Relaxed point defects in Sr5Ti2N6 (P-1)

Each is one defect in a periodic cell, named by the atoms that it adds and removes. Nearby atoms may have rearranged, and its site needn't be the most stable one. Unless it was free, the lattice is the bulk crystal's, which may come from another functional.

N in place of one Sr atom (N37Sr29Ti12, charge +2, atomic moments summing to 0.6 μB), loosely relaxed in r2SCAN:
78
Lattice="-1.2989 -5.3908 -8.3777 -8.2837 -3.4024 8.3747 -8.9993 8.7797 -0.0056" pbc="T T T"
N -8.26 0.049 -7.325
N -3.819 -3.99 -6.634
N -6.532 -2.558 -6.207
Ti -5.566 -4.261 -5.977
Ti -7.349 -0.757 -5.91
N -5.872 0.427 -5.502
Sr -9.704 1.476 -5.207
Sr -2.292 -3.787 -4.546
N -8.71 -0.993 -4.472
N -2.554 -1.074 -4.155
N -5.556 -4.868 -4.123
Sr -5.238 -1.759 -3.792
Sr -11.317 -1.584 -3.741
Sr -12.763 1.975 -3.467
Sr -6.663 1.912 -3.389
N -10.391 2.794 -3.155
Ti -9.029 4.053 -2.658
Ti -8.229 -1.233 -2.575
Ti -6.459 -4.632 -2.469
N -7.873 -5.933 -2.379
N -7.304 -2.929 -2.441
Ti -2.119 -1.617 -2.294
N -9.738 5.888 -2.336
N -7.048 0.017 -1.75
N -13.406 0.273 -1.691
N -9.82 -1.406 -1.555
N -3.733 -2.617 -1.491
Sr -6.057 4.84 -1.333
N -1.472 -0.174 -1.244
Sr -9.613 1.216 -1.194
N -8.096 3.27 -1.246
Sr -9.519 -3.971 -1.13
N -5.141 -4.543 -0.979
Sr -3.53 1.326 -1.027
Sr -15.782 1.137 -0.883
N -4.109 -3.678 -0.669
Sr -5.881 -1.817 -0.448
Sr -11.954 -1.586 -0.361
Sr -8.467 7.064 -0.37
Sr -6.674 1.658 0.245
Sr -12.731 2.076 0.257
Sr -10.046 -7.106 0.427
N -12.826 5.143 0.676
Sr -2.688 -1.241 0.985
Sr -9.099 3.967 1.046
Sr -15.032 -1.258 1.08
Sr -8.991 -1.239 1.183
Sr -12.5 -4.827 1.256
N -10.442 -3.321 1.311
N -5.121 -0.234 1.378
N -17.352 -0.045 1.438
Sr -6.297 -4.64 1.491
N -8.763 1.406 1.489
N -14.859 1.699 1.504
N -11.514 -0.007 1.63
N -8.59 -5.834 2.329
N -11.288 2.977 2.333
Ti -16.475 1.315 2.437
Ti -12.13 4.692 2.436
Ti -10.373 1.252 2.474
Ti -9.494 -4.109 2.721
N -10.767 5.942 2.83
N -8.045 -2.863 3.127
Sr -11.884 -1.924 3.336
Sr -5.711 -1.729 3.574
Sr -13.334 1.598 3.611
Sr -7.277 1.657 3.656
N -13.547 4.563 3.814
N -15.939 0.965 4.303
N -9.882 0.895 4.367
Sr -16.217 3.73 4.663
Sr -8.874 -1.569 5.289
N -12.662 -0.477 5.455
Ti -11.226 0.743 5.819
Ti -13.06 4.255 5.78
N -12.055 2.571 6.057
N -14.683 4.051 6.717
N -10.308 -0.068 7.265

N in place of one Sr atom (N37Sr29Ti12, charge -2, atomic moments summing to 0.6 μB), loosely relaxed in r2SCAN:
78
Lattice="-1.2989 -5.3908 -8.3777 -8.2837 -3.4024 8.3747 -8.9993 8.7797 -0.0056" pbc="T T T"
N -8.205 0.054 -7.278
N -9.009 3.335 -6.786
N -6.658 -2.556 -6.149
N -3.606 -4.694 -5.932
Ti -5.614 -4.318 -5.917
N -3.787 -3.357 -5.754
Ti -7.362 -0.749 -5.823
N -5.814 0.383 -5.404
Sr -9.881 1.701 -5.029
N -8.751 -0.953 -4.405
N -6.261 -5.166 -4.343
Sr -5.178 -1.908 -3.892
N -7.726 4.407 -3.935
Sr -11.389 -1.546 -3.676
Sr -12.962 2.056 -3.447
Sr -6.702 1.884 -3.347
N -10.605 2.883 -2.791
Ti -6.657 -4.86 -2.467
Ti -8.253 -1.283 -2.513
Ti -9.154 4.147 -2.54
Ti -1.816 -1.179 -2.39
N -7.234 -2.953 -2.324
N -3.656 -1.495 -1.976
N -9.822 5.941 -2.04
N -8.148 -5.889 -1.934
N -13.272 0.098 -1.672
N -9.885 -1.485 -1.571
N -7.286 0.076 -1.617
N -5.208 -5.45 -1.433
Sr -12.155 4.821 -1.405
Sr -6.165 4.848 -1.316
Sr -3.636 1.079 -1.177
Sr -9.655 1.255 -1.121
N -8.195 3.33 -1.146
Sr -9.542 -3.999 -0.972
N -1.257 0.031 -1.027
Sr -15.811 1.142 -0.854
Sr -5.732 -1.786 -0.501
Sr -11.958 -1.712 -0.311
Sr -8.439 7.136 -0.229
Sr -12.736 1.772 0.25
Sr -6.665 1.743 0.271
Sr -10.146 -7.075 0.921
Sr -2.617 -1.287 0.932
Sr -8.967 -1.137 0.915
Sr -6.23 -4.829 0.985
N -4.833 0.032 0.987
N -13.085 5.392 1.013
Sr -15.016 -1.252 1.158
Sr -9.036 3.994 1.243
Sr -12.632 -4.759 1.257
N -10.528 -3.34 1.379
N -11.421 -0.082 1.614
N -8.705 1.392 1.597
N -14.761 1.467 1.595
N -7.595 -2.856 1.974
N -8.332 -5.757 2.223
N -11.302 2.906 2.214
Ti -9.109 -3.941 2.483
Ti -10.361 1.223 2.496
Ti -16.423 1.321 2.522
Ti -12.15 4.663 2.471
N -10.708 5.876 2.839
Sr -5.552 -2.006 2.968
Sr -11.709 -1.951 3.361
Sr -13.304 1.607 3.668
Sr -7.297 1.643 3.758
N -13.45 4.464 3.958
N -9.618 -3.62 4.341
N -10.01 0.878 4.425
Sr -16.205 3.713 4.641
N -12.741 -0.522 5.476
Sr -8.899 -1.497 5.585
Ti -11.306 0.685 5.915
Ti -13.06 4.182 5.88
N -12.125 2.467 6.196
N -14.718 4.041 6.78
N -10.425 -0.112 7.383

N in place of one Sr atom (N37Sr29Ti12, charge -4, atomic moments summing to 0.7 μB), relaxed in r2SCAN:
78
Lattice="-1.2989 -5.3908 -8.3777 -8.2837 -3.4024 8.3747 -8.9993 8.7797 -0.0056" pbc="T T T"
N -8.211 0.014 -7.358
N -3.853 -4.005 -6.941
N -9.333 3.298 -6.63
N -6.441 -2.468 -6.244
Ti -5.456 -4.132 -5.952
Ti -7.291 -0.717 -5.917
N -5.892 0.56 -5.526
Sr -9.763 1.423 -4.991
Sr -2.3 -4.064 -4.86
N -8.638 -0.99 -4.497
N -2.016 -1.709 -4.326
N -4.912 -4.397 -4.054
Sr -11.275 -1.615 -3.788
Sr -4.925 -1.438 -3.735
Sr -6.709 2.034 -3.416
Sr -12.906 1.923 -3.339
N -7.735 -5.902 -3.091
N -10.624 2.822 -2.896
Ti -6.322 -4.655 -2.66
Ti -8.088 -1.246 -2.623
Ti -1.993 -0.979 -2.502
Ti -9.16 4.061 -2.446
N -7.174 -2.925 -2.327
N -6.936 0.081 -1.848
N -9.751 -1.416 -1.748
N -13.333 0.192 -1.573
N -3.573 -1.393 -1.446
Sr -3.707 1.314 -1.368
N -7.982 3.103 -1.351
N -9.852 5.462 -1.373
Sr -12.282 4.913 -1.269
Sr -6.099 4.851 -1.348
N -5.456 -5.381 -1.178
Sr -15.918 1.294 -1.143
Sr -9.393 -3.872 -1.021
Sr -9.516 1.088 -1.018
Sr -5.835 -1.702 -0.328
Sr -11.677 -1.553 -0.29
Sr -8.441 7.13 -0.213
Sr -10.113 -7.143 0.133
Sr -12.857 1.88 0.249
Sr -6.628 1.674 0.288
Sr -9.124 4.085 0.904
Sr -12.543 -4.844 0.974
Sr -15.03 -1.185 1.019
Sr -2.748 -1.228 0.985
Sr -6.28 -4.783 1.227
N -13.219 5.473 1.16
N -10.591 -3.394 1.298
N -11.581 0.169 1.5
N -8.726 1.625 1.459
N -5.196 -0.09 1.605
N -14.918 1.42 1.559
N -8.57 -5.849 1.667
N -11.336 3.045 2.145
Ti -10.365 1.343 2.331
Ti -16.608 1.354 2.403
Ti -9.376 -4.243 2.483
Ti -12.18 4.753 2.538
N -10.758 6.011 2.922
N -7.816 -3.216 2.951
Sr -11.89 -1.754 3.057
Sr -5.697 -1.948 3.252
Sr -7.253 1.62 3.601
Sr -13.366 1.72 3.599
N -13.408 4.447 4.055
N -9.98 1.06 4.246
N -16.297 1.289 4.357
Sr -16.26 3.878 4.846
N -11.052 -2.908 4.934
Sr -8.857 -1.502 4.891
N -12.841 -0.18 5.444
Ti -11.208 0.811 5.774
Ti -12.974 4.185 5.97
N -11.902 2.567 6.304
N -8.77 -3.431 6.626
N -14.616 4.012 6.867
N -10.206 -0.098 7.084

N in place of one Ti atom (N37Sr30Ti11, charge +1), loosely relaxed in r2SCAN:
78
Lattice="-1.2989 -5.3908 -8.3777 -8.2837 -3.4024 8.3747 -8.9993 8.7797 -0.0056" pbc="T T T"
N -8.374 0.126 -7.179
N -3.796 -3.906 -6.775
N -9.329 3.47 -6.784
N -6.465 -2.417 -6.186
Ti -5.461 -4.085 -5.892
Ti -7.366 -0.679 -5.812
N -5.968 0.587 -5.394
Sr -9.8 1.527 -5.085
Sr -2.351 -3.672 -4.63
N -8.692 -1.035 -4.366
N -2.834 -1.009 -4.263
N -5.011 -4.357 -3.989
N -7.88 4.411 -4.013
Sr -11.381 -1.627 -3.726
Sr -5.247 -1.557 -3.582
Sr -12.901 1.914 -3.334
Sr -6.788 1.961 -3.249
N -7.815 -5.969 -3.052
N -10.612 2.893 -2.911
Ti -6.35 -4.724 -2.601
Ti -8.256 -1.321 -2.459
Ti -2.137 -1.163 -2.485
Ti -9.194 4.144 -2.525
N -7.216 -2.981 -2.194
N -10.06 5.916 -2.239
N -13.342 0.04 -1.606
N -7.301 0.056 -1.567
Sr -9.508 -4.118 -1.499
N -9.905 -1.562 -1.54
N -3.69 -1.351 -1.426
Sr -12.319 4.843 -1.26
N -14.358 3.241 -1.241
Sr -15.885 1.193 -1.126
Sr -9.659 1.217 -1.093
N -8.211 3.355 -1.127
Sr -6.108 4.839 -1.118
N -11.793 -5.069 -0.884
Sr -3.425 1.356 -0.943
Sr -12.067 -1.838 -0.426
Sr -5.765 -1.677 -0.298
Sr -8.616 7.171 -0.342
Sr -10.036 -6.9 0.332
Sr -12.81 1.617 0.319
Sr -6.662 1.692 0.323
Sr -9.01 -1.351 0.931
Sr -6.172 -4.836 1.045
N -9.463 -4.064 1.034
Sr -15.178 -1.195 1.116
Sr -2.759 -1.203 1.088
N -13.178 5.424 1.114
Sr -9.104 3.947 1.243
Sr -12.285 -4.736 1.591
N -11.299 -0.342 1.64
N -5.178 -0.075 1.645
N -8.746 1.326 1.585
N -14.922 1.436 1.56
N -8.617 -4.288 2.012
N -11.398 2.814 2.24
N -8.341 -5.58 2.367
Ti -10.379 1.125 2.509
Ti -16.55 1.357 2.483
Ti -12.21 4.645 2.515
N -7.907 -3.288 2.628
N -10.759 5.862 2.885
Sr -5.686 -2.013 3.228
Sr -11.989 -1.92 3.571
Sr -7.173 1.586 3.622
Sr -13.46 1.663 3.738
N -13.539 4.492 3.966
N -9.932 0.863 4.439
Sr -16.376 3.789 4.721
Sr -8.809 -1.571 4.822
N -12.76 -0.511 5.575
Ti -11.335 0.758 5.892
Ti -13.147 4.168 5.863
N -12.196 2.503 6.017
N -9.335 -3.122 6.68
N -14.786 3.98 6.81

N in place of one Ti atom (N37Sr30Ti11, charge +3, atomic moments summing to 1.4 μB), loosely relaxed in r2SCAN:
78
Lattice="-1.2989 -5.3908 -8.3777 -8.2837 -3.4024 8.3747 -8.9993 8.7797 -0.0056" pbc="T T T"
N -8.264 0.045 -7.249
N -3.822 -3.941 -6.844
N -9.319 3.275 -6.787
N -6.478 -2.474 -6.17
Ti -5.491 -4.148 -5.968
Ti -7.336 -0.714 -5.83
N -5.896 0.504 -5.426
Sr -9.777 1.487 -5
Sr -2.378 -3.813 -4.706
N -8.671 -1.01 -4.372
N -5.092 -4.469 -4.061
N -7.942 4.444 -3.974
N -2.066 -1.1 -3.876
Sr -5.236 -1.693 -3.804
Sr -11.362 -1.624 -3.637
Sr -6.711 1.92 -3.39
Sr -12.918 1.89 -3.324
N -7.851 -5.913 -2.873
N -10.641 2.963 -2.92
Ti -6.362 -4.694 -2.55
Ti -8.182 -1.245 -2.457
Ti -9.273 4.242 -2.549
N -1.965 -1.374 -2.442
N -10.176 6.131 -2.349
N -7.147 -2.902 -2.209
N -3.276 -1.485 -1.834
N -1.358 -0.306 -1.686
N -7.12 0.128 -1.651
N -13.405 0.07 -1.59
N -9.802 -1.451 -1.493
N -5.359 -5.427 -1.158
Sr -3.497 1.189 -1.187
Sr -12.237 4.716 -1.184
Sr -6.125 4.802 -1.24
Sr -9.442 -4.002 -1.141
Sr -15.799 1.222 -1.065
Sr -9.633 1.298 -1.067
N -8.364 3.562 -1.09
Sr -5.558 -1.681 -0.463
Sr -11.938 -1.689 -0.298
Sr -8.521 6.939 -0.288
Sr -10.044 -7.167 0.294
Sr -12.844 1.696 0.346
Sr -6.652 1.728 0.32
Sr -12.562 -4.847 1.027
Sr -15.127 -1.239 1.065
Sr -8.948 -1.243 1.1
Sr -2.645 -1.234 1.142
N -13.142 5.475 1.105
Sr -6.265 -4.776 1.212
N -10.545 -3.365 1.419
Sr -9.069 3.978 1.363
N -5.137 -0.108 1.467
N -8.73 1.4 1.546
N -11.423 -0.079 1.615
N -14.957 1.44 1.584
N -8.639 -5.866 2.146
N -11.374 2.927 2.198
Ti -16.61 1.257 2.456
Ti -10.383 1.255 2.465
Ti -12.205 4.682 2.54
Ti -9.386 -4.131 2.659
N -7.923 -2.938 2.85
N -10.749 5.897 2.934
Sr -11.906 -1.878 3.288
Sr -5.644 -1.898 3.283
Sr -13.403 1.641 3.678
Sr -7.238 1.624 3.7
N -13.522 4.407 3.995
N -9.934 0.947 4.363
Sr -16.241 3.804 4.679
Sr -8.838 -1.449 5.019
N -12.711 -0.509 5.464
Ti -11.233 0.687 5.819
Ti -13.104 4.11 5.911
N -12.086 2.434 6.228
N -14.787 3.96 6.794
N -10.2 -0.18 7.152

N in place of one Ti atom (N37Sr30Ti11, charge -1), loosely relaxed in r2SCAN:
78
Lattice="-1.2989 -5.3908 -8.3777 -8.2837 -3.4024 8.3747 -8.9993 8.7797 -0.0056" pbc="T T T"
N -8.235 -0.07 -7.301
N -9.252 3.147 -6.89
N -3.804 -4.034 -6.789
N -6.394 -2.471 -6.109
Ti -5.462 -4.163 -5.879
Ti -7.266 -0.724 -5.846
N -5.842 0.54 -5.48
Sr -9.788 1.443 -5.095
Sr -2.283 -3.716 -4.699
N -8.603 -0.964 -4.365
N -2.896 -1.252 -4.246
N -5.076 -4.495 -3.977
N -7.827 4.306 -3.984
Sr -11.395 -1.659 -3.69
Sr -5.247 -1.628 -3.586
Sr -12.896 1.9 -3.352
Sr -6.684 1.874 -3.33
N -10.601 2.804 -2.966
N -7.823 -5.97 -2.94
Ti -9.192 4.081 -2.58
Ti -6.383 -4.741 -2.537
Ti -8.238 -1.295 -2.456
Ti -2.175 -1.272 -2.496
N -10.091 5.832 -2.297
N -7.231 -2.963 -2.176
N -13.391 0.026 -1.653
N -9.889 -1.538 -1.559
N -7.319 0.079 -1.505
N -3.713 -1.413 -1.401
Sr -6.149 4.799 -1.324
Sr -12.357 4.791 -1.243
N -5.42 -5.511 -1.139
Sr -15.871 1.157 -1.075
Sr -9.695 1.257 -1.131
N -8.266 3.347 -1.133
Sr -9.353 -4.017 -1.026
Sr -3.369 1.287 -0.977
N -11.584 -5.172 -0.911
Sr -8.585 7.026 -0.474
Sr -11.979 -1.803 -0.342
Sr -5.776 -1.736 -0.246
Sr -9.983 -7.176 0.339
Sr -12.825 1.644 0.294
Sr -6.603 1.831 0.333
Sr -8.774 -0.95 0.856
Sr -15.135 -1.312 0.993
Sr -2.743 -1.26 1.082
N -13.2 5.398 1.105
Sr -6.315 -4.905 1.2
Sr -9.1 3.985 1.211
N -9.947 -3.122 1.477
N -11.262 -0.128 1.52
N -14.83 1.284 1.537
Sr -12.203 -4.823 1.61
N -5.254 -0.078 1.64
N -8.683 1.507 1.617
N -8.433 -6.089 2.116
N -11.394 2.877 2.206
Ti -16.519 1.103 2.419
Ti -10.361 1.238 2.474
Ti -12.25 4.641 2.515
N -9.306 -2.818 2.567
N -7.954 -2.725 2.617
N -10.795 5.863 2.919
Sr -5.686 -1.936 3.309
Sr -11.742 -1.982 3.402
Sr -13.433 1.576 3.681
Sr -7.19 1.62 3.711
N -13.617 4.411 3.914
N -9.978 0.918 4.396
Sr -16.603 3.745 4.426
Sr -8.812 -1.457 4.946
N -12.67 -0.55 5.574
Ti -13.166 4.117 5.815
Ti -11.247 0.736 5.915
N -12.155 2.465 6.064
N -9.345 -3.242 6.625
N -14.803 3.926 6.714

N in place of one Ti atom (N37Sr30Ti11, charge -3), loosely relaxed in r2SCAN:
78
Lattice="-1.2989 -5.3908 -8.3777 -8.2837 -3.4024 8.3747 -8.9993 8.7797 -0.0056" pbc="T T T"
N -8.242 -0.023 -7.255
N -3.812 -4.131 -6.804
N -6.387 -2.46 -6.154
Ti -5.485 -4.185 -5.916
Ti -7.247 -0.718 -5.835
N -5.819 0.539 -5.464
Sr -9.607 1.547 -5.331
Sr -2.554 -4.088 -4.568
N -8.834 3.929 -4.376
N -2.943 -1.624 -4.275
N -8.531 -0.992 -4.331
N -5.133 -4.618 -4.01
Sr -11.26 -1.627 -3.676
Sr -5.309 -1.646 -3.579
Sr -6.725 1.944 -3.316
Sr -12.978 1.724 -3.204
N -7.787 -6.016 -2.913
Ti -6.397 -4.79 -2.508
Ti -2.269 -1.412 -2.481
Ti -9.401 4.015 -2.53
Ti -8.187 -1.311 -2.416
N -10.917 2.826 -2.363
N -7.213 -3.005 -2.127
N -10.248 5.732 -2.071
N -7.201 0.085 -1.563
N -9.831 -1.454 -1.53
N -3.821 -1.408 -1.433
N -8.048 3.365 -1.368
N -13.337 -0.01 -1.275
Sr -12.429 4.735 -1.156
Sr -3.482 1.248 -1.063
N -14.447 3.207 -1.099
Sr -5.919 4.79 -1.134
Sr -15.951 1.151 -1.029
Sr -9.632 1.194 -1.031
N -11.51 -5.235 -0.913
Sr -8.481 7.02 -0.789
Sr -9.24 -4.087 -0.654
Sr -11.824 -1.837 -0.213
Sr -5.837 -1.737 -0.173
Sr -10.122 -7.281 0.141
Sr -6.6 1.822 0.318
Sr -12.775 1.694 0.39
Sr -14.99 -1.253 0.969
Sr -2.701 -1.257 0.957
Sr -8.832 -0.974 0.989
N -17.367 -0.23 1.068
Sr -9.108 4.076 1.056
Sr -6.178 -4.928 1.218
N -13.196 5.45 1.215
N -8.382 -6.078 1.381
N -10.109 -3.105 1.596
N -11.281 -0.004 1.579
N -5.27 -0.032 1.579
N -8.677 1.616 1.58
Sr -12.159 -4.852 1.66
N -14.769 1.317 1.83
Ti -16.652 1.128 2.179
N -11.356 2.966 2.315
Ti -10.317 1.326 2.497
N -7.845 -2.552 2.606
Ti -12.052 4.801 2.555
N -9.361 -2.471 2.695
N -10.542 5.985 2.667
Sr -8.846 -4.705 3.334
Sr -5.639 -1.921 3.319
Sr -11.709 -1.826 3.373
Sr -7.19 1.617 3.738
Sr -13.281 1.77 3.795
N -12.987 4.918 4.209
N -9.908 0.963 4.39
Sr -8.761 -1.435 4.903
N -12.673 -0.424 5.57
Ti -11.131 0.759 5.935
Ti -12.93 4.162 5.996
N -11.92 2.501 6.148
N -9.509 -3.294 6.489
N -14.57 3.806 6.766

N in place of one Ti atom (N37Sr30Ti11, charge -5), loosely relaxed in r2SCAN:
78
Lattice="-1.2989 -5.3908 -8.3777 -8.2837 -3.4024 8.3747 -8.9993 8.7797 -0.0056" pbc="T T T"
N -8.304 0.014 -7.337
N -3.786 -4 -6.552
N -9.225 3.28 -6.603
N -6.445 -2.451 -6.128
Ti -7.36 -0.71 -5.899
Ti -5.431 -4.094 -5.691
N -5.992 0.598 -5.517
Sr -9.842 1.42 -5.072
N -8.701 -0.983 -4.469
Sr -2.336 -3.445 -4.363
N -7.72 4.382 -3.91
N -4.864 -4.163 -3.767
Sr -11.422 -1.631 -3.786
Sr -5.27 -1.486 -3.583
Sr -12.875 1.996 -3.372
Sr -6.681 1.87 -3.298
N -7.638 -5.831 -3.149
N -10.503 2.664 -2.951
Ti -8.33 -1.299 -2.551
Ti -6.338 -4.595 -2.518
Ti -9.032 3.859 -2.481
N -7.354 -2.94 -2.267
Sr -2.406 -0.06 -2.196
N -1.439 -2.188 -1.758
N -9.991 -1.489 -1.672
N -13.351 0.122 -1.675
N -9.673 5.438 -1.736
N -7.376 -0.009 -1.609
N -4.23 -1.322 -1.356
Sr -9.57 -4.009 -1.328
Sr -6.178 4.836 -1.311
Sr -3.381 -3.659 -1.172
Sr -16.072 1.236 -1.194
N -7.939 3 -1.208
N -5.53 -5.335 -1.003
Sr -9.659 1.098 -1.049
Sr -12.001 -1.759 -0.39
Sr -6.061 -1.805 -0.209
Sr -8.595 7.284 -0.24
Sr -6.367 1.552 0.216
Sr -12.923 1.77 0.249
Sr -10.071 -6.981 0.481
Sr -9.05 3.959 0.877
N -10.349 -3.409 0.965
Sr -9.001 -1.25 1.025
Sr -3.012 -1.101 1.006
Sr -15.219 -1.185 1.053
Sr -12.482 -4.92 1.183
N -4.312 -3.307 1.204
Sr -6.349 -4.826 1.346
N -11.324 -0.059 1.457
N -8.674 1.42 1.499
N -14.938 1.442 1.611
N -5.209 -0.079 1.916
N -11.332 2.973 2.089
N -8.609 -5.845 2.443
Ti -10.341 1.304 2.383
Ti -9.52 -4.055 2.534
Ti -12.236 4.718 2.501
Ti -16.559 1.261 2.603
N -8.11 -2.766 2.913
N -10.875 6.002 2.915
Sr -11.98 -1.847 3.174
Sr -5.739 -2.03 3.347
Sr -7.167 1.605 3.56
Sr -13.455 1.663 3.697
N -10.993 -4.215 3.755
N -13.516 4.396 3.971
N -9.924 1.066 4.317
Sr -8.638 -1.294 5.015
Sr -16.601 3.76 5.033
N -12.724 -0.44 5.147
Ti -11.285 0.66 5.763
Ti -13.103 4.142 5.882
N -12.118 2.449 6.108
N -8.203 -2.798 6.826
N -14.686 3.937 6.848
N -10.327 -0.078 7.175

N in place of one Ti atom (N37Sr30Ti11, charge +2, atomic moments summing to 0.6 μB), loosely relaxed in r2SCAN:
78
Lattice="-1.2989 -5.3908 -8.3777 -8.2837 -3.4024 8.3747 -8.9993 8.7797 -0.0056" pbc="T T T"
N -8.372 0.125 -7.182
N -3.805 -3.919 -6.786
N -9.347 3.469 -6.749
N -6.463 -2.426 -6.183
Ti -5.468 -4.101 -5.902
Ti -7.368 -0.681 -5.821
N -5.954 0.566 -5.406
Sr -9.795 1.517 -5.07
Sr -2.369 -3.762 -4.643
N -8.684 -1.024 -4.367
N -2.84 -1.017 -4.285
N -5.014 -4.367 -3.997
N -7.869 4.415 -3.997
Sr -11.385 -1.634 -3.721
Sr -5.286 -1.623 -3.642
Sr -12.922 1.886 -3.338
Sr -6.783 1.95 -3.26
N -7.822 -5.954 -3.047
N -10.629 2.912 -2.915
Ti -6.354 -4.721 -2.6
Ti -8.26 -1.313 -2.459
Ti -2.064 -1.191 -2.464
Ti -9.189 4.138 -2.527
N -7.207 -2.967 -2.213
N -10.042 5.928 -2.219
N -13.337 0.045 -1.601
N -7.29 0.057 -1.576
Sr -9.5 -4.098 -1.463
N -9.901 -1.554 -1.534
N -3.669 -1.34 -1.527
Sr -12.32 4.811 -1.278
N -5.367 -5.522 -1.227
Sr -15.879 1.2 -1.13
Sr -9.673 1.222 -1.089
N -8.216 3.357 -1.132
Sr -6.099 4.842 -1.129
Sr -3.432 1.35 -0.969
N -11.773 -5.118 -0.915
Sr -12.061 -1.807 -0.42
Sr -5.759 -1.67 -0.325
Sr -8.577 7.167 -0.305
Sr -10.034 -6.907 0.343
Sr -12.828 1.628 0.331
Sr -6.668 1.689 0.319
Sr -9.013 -1.336 0.942
Sr -6.195 -4.822 1.059
N -9.505 -4.057 1.085
Sr -15.171 -1.187 1.131
Sr -2.744 -1.209 1.113
N -13.174 5.431 1.093
Sr -9.11 3.944 1.242
Sr -12.318 -4.76 1.531
N -11.311 -0.315 1.642
N -5.167 -0.089 1.617
N -8.747 1.33 1.58
N -14.951 1.453 1.565
N -8.651 -4.28 2.057
N -11.396 2.828 2.235
N -8.374 -5.574 2.403
Ti -10.377 1.142 2.505
Ti -16.568 1.363 2.504
Ti -12.212 4.65 2.51
N -7.937 -3.282 2.67
N -10.763 5.869 2.88
Sr -5.682 -2.002 3.24
Sr -11.991 -1.887 3.544
Sr -7.189 1.597 3.629
Sr -13.453 1.668 3.73
N -13.541 4.492 3.967
N -9.924 0.878 4.431
Sr -16.309 3.806 4.737
Sr -8.808 -1.535 4.863
N -12.749 -0.507 5.552
Ti -11.324 0.76 5.876
Ti -13.134 4.168 5.87
N -12.181 2.504 6.031
N -9.314 -3.165 6.687
N -14.762 3.984 6.832

N in place of one Ti atom (N37Sr30Ti11, charge -4, atomic moments summing to 0.6 μB), loosely relaxed in r2SCAN:
78
Lattice="-1.2989 -5.3908 -8.3777 -8.2837 -3.4024 8.3747 -8.9993 8.7797 -0.0056" pbc="T T T"
N -3.79 -4.016 -6.686
N -9.261 3.277 -6.496
N -6.432 -2.442 -6.163
Ti -7.344 -0.705 -5.891
Ti -5.463 -4.127 -5.838
N -5.986 0.603 -5.49
Sr -9.928 1.431 -5.001
Sr -2.377 -3.604 -4.606
N -8.72 -0.972 -4.477
N -4.951 -4.269 -3.916
Sr -11.391 -1.633 -3.78
Sr -5.128 -1.576 -3.677
Sr -6.708 1.91 -3.339
Sr -12.936 2.012 -3.295
N -7.704 -5.823 -3.149
N -10.587 2.875 -2.928
Ti -6.362 -4.61 -2.571
Ti -8.273 -1.261 -2.563
Ti -9.108 4.05 -2.434
N -7.311 -2.917 -2.261
Sr -2.542 0.224 -2.173
N -9.925 -1.438 -1.666
N -7.309 0.068 -1.654
N -13.322 0.128 -1.645
N -3.954 -1.537 -1.488
Sr -9.565 -3.974 -1.34
Sr -16.043 1.23 -1.254
N -8.033 3.093 -1.285
Sr -6.155 4.859 -1.332
N -9.796 5.465 -1.327
Sr -12.389 4.916 -1.178
N -5.525 -5.42 -1.1
Sr -9.671 1.172 -1.085
Sr -11.958 -1.704 -0.388
Sr -5.888 -1.69 -0.293
N -10.39 6.004 -0.272
Sr -8.399 7.347 -0.202
Sr -6.477 1.675 0.226
Sr -10.087 -7.042 0.329
Sr -12.94 1.751 0.296
Sr -12.512 -4.947 1.014
N -10.439 -3.363 0.972
Sr -2.865 -1.277 1.047
Sr -8.957 -1.225 0.978
Sr -9.124 4.062 0.967
N -6.947 5.373 1.016
Sr -15.161 -1.174 1.107
Sr -6.41 -4.805 1.225
N -4.393 -3.322 1.269
N -11.339 -0.05 1.461
N -8.715 1.471 1.465
N -14.964 1.425 1.629
N -5.29 -0.053 1.763
N -8.664 -5.843 2.221
N -11.407 2.957 2.163
Ti -10.363 1.311 2.378
Ti -9.52 -4.061 2.48
Ti -16.602 1.325 2.596
Ti -12.328 4.69 2.583
N -8.041 -2.814 2.801
Sr -11.964 -1.884 3.126
N -10.974 5.943 3.109
Sr -5.708 -1.968 3.259
Sr -7.184 1.627 3.542
Sr -13.47 1.677 3.703
N -10.87 -4.211 3.84
N -13.644 4.36 4.035
N -9.901 1.045 4.294
N -16.125 1.266 4.518
Sr -8.645 -1.327 4.905
Sr -16.345 3.975 4.877
N -12.718 -0.464 5.143
Ti -11.252 0.632 5.725
Ti -13.041 4.132 5.904
N -12.056 2.42 6.13
N -8.295 -3.006 6.655
N -14.592 3.943 6.878
N -10.255 -0.19 7.075
